Relaxed point defects in Zr25Pd3Ge12 (P63/mcm)

Each is one defect in a periodic cell, named by the atoms that it adds and removes. Nearby atoms may have rearranged, and its site needn't be the most stable one. Unless it was free, the lattice is the bulk crystal's, which may come from another functional.

One interstitial N atom (Ge24NPd6Zr50), relaxed in r2SCAN with the lattice free:
81
Lattice="4.0461 7.0081 0 4.0461 -7.0081 0 0 0 -28.0219" pbc="T T T"
Zr 4.058 -2.356 -28.016
Zr 4.058 2.317 -28.016
Zr 3.033 -5.254 -26.628
Ge 1.579 -2.734 -26.614
Zr 2.06 -0.02 -26.628
Ge 4.969 -0.02 -26.614
Ge 1.579 2.695 -26.614
Zr 3.033 5.215 -26.628
Zr 4.058 -2.356 -25.187
Zr 4.058 2.317 -25.187
Zr 1.016 -1.759 -23.836
Zr 6.096 -0.02 -23.836
Zr 1.016 1.719 -23.836
Ge 2.486 -4.305 -23.748
Ge 3.155 -0.02 -23.748
Ge 2.486 4.266 -23.748
Zr 4.058 -2.356 -22.402
Zr 4.058 2.317 -22.402
Pd 1.605 -2.779 -21.065
Pd 4.917 -0.02 -21.065
Pd 1.605 2.74 -21.065
Zr 3.119 -5.401 -20.975
Zr 1.889 -0.02 -20.975
Zr 3.119 5.362 -20.975
Zr 4.058 -2.356 -19.639
N 0.012 -0.02 -19.642
Zr 4.058 2.317 -19.639
Ge 2.461 -4.262 -18.274
Zr 0.974 -1.687 -18.283
Ge 3.205 -0.02 -18.274
Zr 6.179 -0.02 -18.283
Zr 0.974 1.648 -18.283
Ge 2.461 4.223 -18.274
Zr 4.058 -2.356 -16.853
Zr 4.058 2.317 -16.853
Zr 3.036 -5.258 -15.437
Ge 1.576 -2.729 -15.449
Zr 2.055 -0.019 -15.437
Ge 4.976 -0.019 -15.449
Ge 1.576 2.69 -15.449
Zr 3.036 5.219 -15.437
Zr 4.058 -2.356 -14.04
Zr 4.058 2.317 -14.04
Ge 2.491 -4.314 -12.643
Zr 1.036 -1.794 -12.648
Ge 3.145 -0.019 -12.643
Zr 6.055 -0.019 -12.648
Zr 1.036 1.755 -12.648
Ge 2.491 4.275 -12.643
Zr 4.058 -2.356 -11.214
Zr 4.058 2.317 -11.214
Zr 3.05 -5.282 -9.862
Zr 2.027 -0.019 -9.862
Zr 3.05 5.243 -9.862
Ge 1.58 -2.737 -9.791
Ge 4.966 -0.019 -9.791
Ge 1.58 2.698 -9.791
Zr 4.058 -2.356 -8.427
Zr 4.058 2.317 -8.427
Pd 2.496 -4.323 -7.018
Zr 0.99 -1.714 -7.018
Pd 3.135 -0.019 -7.018
Zr 6.147 -0.019 -7.018
Zr 0.99 1.675 -7.018
Pd 2.496 4.284 -7.018
Zr 4.058 -2.356 -5.608
Zr 4.058 2.317 -5.608
Zr 3.051 -5.283 -4.172
Ge 1.581 -2.737 -4.246
Zr 2.026 -0.019 -4.172
Ge 4.966 -0.019 -4.246
Ge 1.581 2.698 -4.246
Zr 3.05 5.244 -4.172
Zr 4.058 -2.356 -2.821
Zr 4.058 2.317 -2.821
Ge 2.491 -4.314 -1.394
Zr 1.036 -1.794 -1.382
Ge 3.145 -0.019 -1.394
Zr 6.054 -0.019 -1.382
Zr 1.036 1.755 -1.382
Ge 2.491 4.275 -1.394
